Relaxed structures: P63/mmc InGaO3(11-20) on Pm-3m BaZrO3(100)

1 cell of InGaO3(11-20) on 4 of BaZrO3(100), with [1-100] along [011]; the film is strained by +3.1% and −1.4% in the plane and −0.6% along its normal. The learned potential PET-MAD placed the film on the substrate, for up to three pairs of terminations. DFT then relaxed up to 6 Å on each side of the interface, with the rest of the substrate held and the rest of the film rigid, and the same atoms of each slab alone.

The interface (20 Ba, 22 Ga, 22 In, 126 O and 20 Zr atoms), relaxed in r2SCAN+rVV10:
210
Lattice="4.1947 4.1947 0 -8.3894 8.3894 0 0 0 50.4" pbc="T T F"
O 0.002 2.095 6.535
O -2.094 4.192 6.536
O 2.101 4.192 6.536
O -4.192 6.289 6.535
O 0.002 6.289 6.535
O -6.289 8.387 6.536
O -2.094 8.387 6.536
O -4.192 10.484 6.535
Zr -2.099 6.288 6.563
Zr 2.095 6.288 6.563
Zr -6.294 10.483 6.563
Zr -2.099 10.483 6.563
O -2.095 2.096 8.545
Ba -0.002 4.192 8.47
Ba 4.193 4.192 8.47
O -6.29 6.29 8.545
O -2.095 6.29 8.545
Ba -4.197 8.387 8.47
Ba -0.002 8.387 8.47
O -6.29 10.485 8.545
O 0.001 2.095 10.656
Zr 2.095 2.096 10.665
O -2.094 4.194 10.657
O 2.1 4.194 10.657
O -4.193 6.289 10.656
Zr -2.1 6.291 10.665
O 0.001 6.289 10.656
Zr 2.095 6.291 10.665
O -6.289 8.388 10.657
O -2.094 8.388 10.657
O -4.193 10.484 10.656
Zr -2.1 10.486 10.665
Ba 0 0 12.74
O -2.097 2.097 12.74
O 2.097 2.097 12.74
Ba -4.195 4.195 12.74
Ba 0 4.195 12.74
O -6.292 6.292 12.74
O -2.097 6.292 12.74
Ba -4.195 8.389 12.74
Zr -2.097 2.097 14.838
O 0 2.097 14.838
Zr 2.097 2.097 14.838
O -2.097 4.195 14.838
O 2.097 4.195 14.838
Zr -6.292 6.292 14.838
O -4.195 6.292 14.838
Zr -2.097 6.292 14.838
O 0 6.292 14.838
O -6.292 8.389 14.838
O -2.097 8.389 14.838
O -4.195 10.487 14.838
Ba 0 0 16.935
O -2.097 2.097 16.935
O 2.097 2.097 16.935
Ba -4.195 4.195 16.935
Ba 0 4.195 16.935
O -6.292 6.292 16.935
O -2.097 6.292 16.935
Ba -4.195 8.389 16.935
Zr -2.097 2.097 19.032
O 0 2.097 19.032
Zr 2.097 2.097 19.032
O -2.097 4.195 19.032
O 2.097 4.195 19.032
Zr -6.292 6.292 19.032
O -4.195 6.292 19.032
Zr -2.097 6.292 19.032
O 0 6.292 19.032
O -6.292 8.389 19.032
O -2.097 8.389 19.032
O -4.195 10.487 19.032
Ba 0.007 0.016 21.094
O 2.084 2.096 21.137
Ba 0.008 4.196 21.119
O -6.283 6.287 21.121
O -2.096 6.305 21.137
O 2.103 6.283 21.121
Ba -4.195 8.382 21.119
Ba -0.016 8.383 21.094
O -2.156 4.186 23.112
O -4.186 10.546 23.112
Zr -2.098 2.121 23.216
O 0.026 2.164 23.235
O 2.151 4.22 23.167
O -4.22 6.239 23.167
O -0.021 6.271 23.222
O -6.271 8.411 23.222
O -2.163 8.364 23.235
Zr -2.12 10.488 23.216
Zr -2.131 6.244 23.252
Zr -6.244 10.521 23.252
Ba 0.037 0.124 25.059
Ba -0.123 8.353 25.059
Ba 0.076 4.208 25.236
Ba -4.207 8.314 25.236
O -2.095 2.15 25.3
O -2.149 10.486 25.299
O -2.176 6.099 25.404
O -6.099 10.566 25.404
O 1.706 4.193 27.311
Ga -2.641 5.533 27.347
O -4.192 6.685 27.311
Ga -5.532 11.031 27.347
In -2.186 2.235 27.438
O -1.232 4.215 27.387
O -4.214 9.623 27.386
In -2.234 10.577 27.438
O -3.799 3.923 27.464
O -3.923 12.189 27.464
O -0.601 1.939 28.883
In 0.24 3.991 28.947
In -3.989 8.15 28.946
O -1.937 8.992 28.882
O -2.032 6.342 28.98
Ga -0.563 7.609 29.006
Ga -7.609 8.954 29.007
O -6.341 10.422 28.98
O 0.707 6.126 29.103
O -6.125 7.684 29.101
O -4.065 4.13 30.638
O -1.303 4.085 30.579
Ga -2.642 5.472 30.62
In 2.236 6.148 30.635
In -6.147 6.155 30.632
O -4.084 9.693 30.579
Ga -5.472 11.032 30.619
O -4.133 12.459 30.639
O 1.576 4.041 30.659
O -4.039 6.816 30.658
O -0.542 1.968 32.265
In 0.124 4.074 32.265
O -1.947 6.198 32.264
O 0.788 6.179 32.264
O -6.191 7.589 32.264
Ga -0.565 7.58 32.264
In -4.072 8.268 32.264
O -1.952 8.947 32.265
Ga -7.58 8.955 32.264
O -6.197 10.337 32.264
In -1.974 1.976 33.915
O -4.045 4.101 33.914
O -1.309 4.082 33.914
O 1.555 4.065 33.915
Ga -2.662 5.482 33.914
In -6.169 6.171 33.914
O -4.05 6.85 33.915
O -4.094 9.686 33.914
Ga -5.483 11.052 33.914
O -4.1 12.434 33.914
O -0.542 1.968 35.566
In 0.124 4.074 35.565
O -1.947 6.198 35.564
O 0.788 6.179 35.565
O -6.191 7.589 35.564
Ga -0.565 7.58 35.564
In -4.072 8.268 35.565
O -1.952 8.947 35.565
Ga -7.58 8.955 35.564
O -6.197 10.337 35.564
In -1.974 1.976 37.215
O -4.045 4.101 37.214
O -1.309 4.082 37.215
O 1.555 4.065 37.216
Ga -2.662 5.482 37.214
In -6.169 6.171 37.215
O -4.05 6.85 37.215
O -4.094 9.686 37.214
Ga -5.483 11.052 37.214
O -4.1 12.434 37.214
O -0.542 1.968 38.866
In 0.124 4.074 38.865
O -1.947 6.198 38.864
O 0.788 6.179 38.865
O -6.191 7.589 38.864
Ga -0.565 7.58 38.864
In -4.072 8.268 38.865
O -1.952 8.947 38.865
Ga -7.58 8.955 38.864
O -6.197 10.337 38.864
In -2.004 2.03 40.484
O -1.308 4.11 40.483
O 1.579 4.085 40.546
Ga -2.699 5.461 40.473
O -4.084 6.813 40.545
O -8.212 8.224 40.529
O 0.169 8.21 40.53
O -4.11 9.696 40.482
In -2.028 10.392 40.488
Ga -5.459 11.089 40.473
O -0.421 2.068 41.97
O -2.067 8.81 41.974
Ga -0.64 7.47 42.146
Ga -7.471 9.03 42.145
O -1.929 6.037 42.154
O 0.812 6.155 42.236
O -6.155 7.578 42.235
O -6.035 10.317 42.152
In 0.072 4.126 42.274
In -4.127 8.317 42.275
Ga -2.893 5.199 43.58
Ga -5.199 11.284 43.578
O 0.023 0.251 43.744
In -1.709 1.738 43.652
O -0.249 8.365 43.746
In -1.738 10.101 43.654
O -1.558 3.875 43.819
O -3.875 9.947 43.821
O 1.643 3.989 43.869
O -3.99 6.746 43.87

The strained slab of P63/mmc InGaO3(11-20) alone (22 Ga, 22 In and 66 O atoms), relaxed in r2SCAN+rVV10:
110
Lattice="4.1947 4.1947 0 -8.3894 8.3894 0 0 0 30.24" pbc="T T F"
O -1.404 4.156 6.834
O -4.155 9.796 6.833
O 1.802 4.267 6.859
O -4.265 6.589 6.859
O 0.22 7.903 6.942
O -7.901 8.173 6.942
In -6.402 6.437 7.037
In 1.955 6.404 7.038
Ga -2.947 5.251 7.106
Ga -5.249 11.338 7.106
O -0.572 1.984 8.448
In 0.179 4.011 8.414
In -4.009 8.212 8.413
O -1.981 8.963 8.447
O -2.117 6.231 8.528
Ga -0.672 7.506 8.538
Ga -7.505 9.065 8.538
O -6.229 10.508 8.528
O 0.664 6.079 8.709
O -6.077 7.729 8.708
O -1.335 4.069 10.136
O -4.068 9.724 10.136
O 1.558 4.038 10.205
Ga -2.684 5.449 10.209
In -6.122 6.147 10.197
In 2.245 6.124 10.201
O -4.036 6.836 10.205
O -8.31 8.323 10.154
O 0.071 8.309 10.154
Ga -5.448 11.075 10.209
O -0.544 1.97 11.821
In 0.122 4.076 11.82
O -1.949 6.2 11.819
O 0.787 6.181 11.82
O -6.192 7.591 11.819
Ga -0.566 7.582 11.819
In -4.073 8.27 11.819
O -1.954 8.95 11.82
Ga -7.581 8.957 11.819
O -6.198 10.339 11.819
In -1.975 1.978 13.47
O -4.046 4.103 13.469
O -1.31 4.084 13.47
O 1.554 4.067 13.471
Ga -2.664 5.484 13.469
In -6.171 6.173 13.47
O -4.051 6.852 13.47
O -4.095 9.688 13.469
Ga -5.484 11.054 13.469
O -4.101 12.436 13.469
O -0.544 1.97 15.121
In 0.122 4.076 15.12
O -1.949 6.2 15.119
O 0.787 6.181 15.12
O -6.192 7.591 15.119
Ga -0.566 7.582 15.119
In -4.073 8.27 15.12
O -1.954 8.95 15.12
Ga -7.581 8.957 15.119
O -6.198 10.339 15.119
In -1.975 1.978 16.77
O -4.046 4.103 16.769
O -1.31 4.084 16.77
O 1.554 4.067 16.771
Ga -2.664 5.484 16.769
In -6.171 6.173 16.77
O -4.051 6.852 16.77
O -4.095 9.688 16.769
Ga -5.484 11.054 16.769
O -4.101 12.436 16.769
O -0.544 1.97 18.421
In 0.122 4.076 18.42
O -1.949 6.2 18.419
O 0.787 6.181 18.42
O -6.192 7.591 18.419
Ga -0.566 7.582 18.419
In -4.073 8.27 18.42
O -1.954 8.95 18.421
Ga -7.581 8.957 18.419
O -6.198 10.339 18.419
In -2.005 2.032 20.039
O -1.309 4.112 20.038
Ga -2.7 5.463 20.028
O -4.111 9.698 20.037
In -2.029 10.394 20.043
Ga -5.46 11.091 20.028
O 1.577 4.087 20.101
O -4.085 6.815 20.1
O -8.214 8.226 20.084
O 0.168 8.212 20.085
O -0.423 2.07 21.525
O -2.068 8.812 21.53
O -1.931 6.039 21.709
Ga -0.641 7.472 21.701
Ga -7.473 9.032 21.7
O -6.036 10.319 21.707
In 0.071 4.128 21.829
O 0.811 6.157 21.791
O -6.157 7.58 21.79
In -4.128 8.319 21.831
Ga -2.894 5.201 23.135
Ga -5.2 11.286 23.133
In -1.711 1.74 23.207
In -1.739 10.103 23.209
O 0.022 0.253 23.299
O -0.25 8.367 23.301
O -1.559 3.877 23.374
O 1.642 3.991 23.424
O -3.991 6.748 23.425
O -3.877 9.949 23.376

The interface (20 Ba, 22 Ga, 22 In, 126 O and 20 Zr atoms), relaxed in r2SCAN+rVV10:
210
Lattice="4.1947 4.1947 0 -8.3894 8.3894 0 0 0 50.4" pbc="T T F"
O 2.089 2.092 6.525
O -2.106 6.287 6.525
O 2.089 6.287 6.525
O -2.106 10.481 6.525
Ba -4.188 4.197 6.675
Ba 0.007 4.197 6.675
Ba -8.383 8.392 6.675
Ba -4.188 8.392 6.675
Zr -2.097 2.097 8.566
O -0.001 2.091 8.592
Zr 2.098 2.097 8.566
O -2.1 4.192 8.592
O 2.095 4.192 8.592
Zr -6.291 6.291 8.566
O -4.196 6.285 8.592
Zr -2.097 6.291 8.566
O -0.001 6.285 8.592
O -6.294 8.387 8.592
O -2.099 8.387 8.592
O -4.196 10.48 8.592
Ba 0 -0.001 10.739
O 2.097 2.096 10.717
Ba -4.195 4.194 10.739
Ba 0 4.194 10.739
O -2.098 6.291 10.717
O 2.097 6.29 10.717
Ba -4.194 8.389 10.739
O -2.098 10.485 10.717
Zr -2.097 2.097 12.806
O 0 2.097 12.806
Zr 2.097 2.097 12.806
O -2.097 4.195 12.806
O 2.097 4.195 12.806
Zr -6.292 6.292 12.806
O -4.195 6.292 12.806
Zr -2.097 6.292 12.806
O 0 6.292 12.806
O -6.292 8.389 12.806
O -2.097 8.389 12.806
O -4.195 10.487 12.806
Ba 0 0 14.904
O -2.097 2.097 14.904
O 2.097 2.097 14.904
Ba -4.195 4.195 14.904
Ba 0 4.195 14.904
O -6.292 6.292 14.904
O -2.097 6.292 14.904
Ba -4.195 8.389 14.904
Zr -2.097 2.097 17.001
O 0 2.097 17.001
Zr 2.097 2.097 17.001
O -2.097 4.195 17.001
O 2.097 4.195 17.001
Zr -6.292 6.292 17.001
O -4.195 6.292 17.001
Zr -2.097 6.292 17.001
O 0 6.292 17.001
O -6.292 8.389 17.001
O -2.097 8.389 17.001
O -4.195 10.487 17.001
Ba 0 0 19.098
O -2.097 2.097 19.098
O 2.097 2.097 19.098
Ba -4.195 4.195 19.098
Ba 0 4.195 19.098
O -6.292 6.292 19.098
O -2.097 6.292 19.098
Ba -4.195 8.389 19.098
O -2.091 4.179 21.112
O 2.093 4.211 21.112
O -4.21 6.302 21.113
O -4.178 10.475 21.113
Zr -2.098 2.098 21.217
O 0.021 2.095 21.235
Zr 2.121 2.122 21.168
Zr -6.292 6.292 21.217
Zr -2.121 6.269 21.168
O -0.021 6.295 21.231
O -6.3 8.411 21.231
O -2.09 8.368 21.234
Ba -8.354 8.422 23.169
Ba -0.032 8.355 23.169
Ba -0.002 4.199 23.297
O -2.341 6.043 23.285
O -6.291 6.298 23.329
O 2.092 6.291 23.329
Ba -4.198 8.392 23.296
O -6.042 10.732 23.285
O 0.017 1.96 24.946
O -1.96 8.373 24.945
O -0.02 6.44 24.962
O -6.438 8.41 24.962
Zr 2.024 2.032 25.27
Zr -2.031 6.366 25.27
Zr -2.094 2.099 25.474
Zr -2.098 10.483 25.473
O -1.658 4.189 25.668
O 1.654 4.2 25.67
O -4.199 6.736 25.669
O -4.188 10.049 25.669
In -0.003 4.21 27.168
In -4.211 8.393 27.167
O -0.764 1.866 27.323
O 0.779 6.511 27.332
O -6.509 7.612 27.333
O -1.864 9.154 27.323
O -1.928 6.437 27.442
O -6.436 10.32 27.442
Ga -0.623 7.754 27.591
Ga -7.753 9.014 27.591
O -1.387 4.221 28.885
O 1.394 4.157 28.882
O -4.155 6.996 28.881
O -4.221 9.778 28.884
In -2.084 2.088 28.982
Ga -2.73 5.65 28.966
In -2.086 10.475 28.982
Ga -5.649 11.122 28.966
O -4.092 4.293 29.144
O -4.292 12.483 29.145
O -0.65 2.093 30.627
In 0.006 4.19 30.577
O -2.055 6.319 30.632
O 0.667 6.286 30.623
O -6.286 7.723 30.624
In -4.188 8.384 30.575
O -2.09 9.042 30.628
O -6.321 10.448 30.632
Ga -0.685 7.69 30.683
Ga -7.69 9.075 30.683
In -2.09 2.093 32.266
O -4.161 4.218 32.265
O -1.426 4.198 32.266
O 1.438 4.182 32.267
Ga -2.779 5.599 32.265
In -6.286 6.287 32.266
O -4.166 6.967 32.267
O -4.21 9.803 32.265
Ga -5.599 11.169 32.265
O -4.216 12.551 32.265
O -0.659 2.084 33.917
In 0.007 4.19 33.916
O -2.064 6.315 33.915
O 0.672 6.296 33.916
O -6.308 7.705 33.915
Ga -0.681 7.696 33.915
In -4.188 8.385 33.916
Ga -7.696 9.072 33.916
O -2.069 9.064 33.917
O -6.313 10.454 33.916
In -2.09 2.093 35.566
O -4.161 4.218 35.566
O -1.426 4.198 35.566
O 1.438 4.182 35.567
Ga -2.779 5.599 35.566
In -6.286 6.287 35.566
O -4.166 6.967 35.567
O -4.21 9.803 35.566
Ga -5.599 11.169 35.566
O -4.216 12.551 35.566
O -0.659 2.084 37.217
In 0.007 4.19 37.217
O -2.064 6.315 37.216
O 0.672 6.296 37.216
O -6.308 7.705 37.216
Ga -0.681 7.696 37.216
In -4.188 8.385 37.216
Ga -7.696 9.072 37.216
O -2.069 9.064 37.217
O -6.313 10.454 37.216
In -2.09 2.093 38.867
O -4.161 4.218 38.866
O -1.426 4.198 38.867
O 1.438 4.182 38.867
Ga -2.779 5.599 38.866
In -6.286 6.287 38.867
O -4.166 6.967 38.867
O -4.21 9.803 38.866
Ga -5.599 11.169 38.866
O -4.216 12.551 38.866
Ga 0.716 0.719 40.474
O -0.635 2.104 40.548
In -0.023 4.244 40.486
O -2.045 6.229 40.531
O 0.673 6.324 40.484
O -6.324 7.715 40.484
Ga -0.718 7.675 40.475
In -4.242 8.411 40.49
O -2.103 9.027 40.547
O -6.232 10.438 40.53
O 1.559 4.282 41.972
O -4.281 6.829 41.976
Ga -2.854 5.489 42.148
Ga -5.49 11.244 42.146
O -1.401 4.174 42.238
O -8.249 8.336 42.153
O 0.052 8.251 42.156
O -4.175 9.792 42.236
In -2.142 2.145 42.276
In -2.146 10.531 42.277
Ga -0.912 7.413 43.581
Ga -7.413 9.303 43.579
O 2.004 2.465 43.746
In 0.272 3.952 43.653
O -2.462 6.384 43.748
In -3.952 8.12 43.655
O 0.423 6.089 43.821
O -6.089 7.966 43.823
O -0.571 2.009 43.871
O -2.009 8.96 43.872
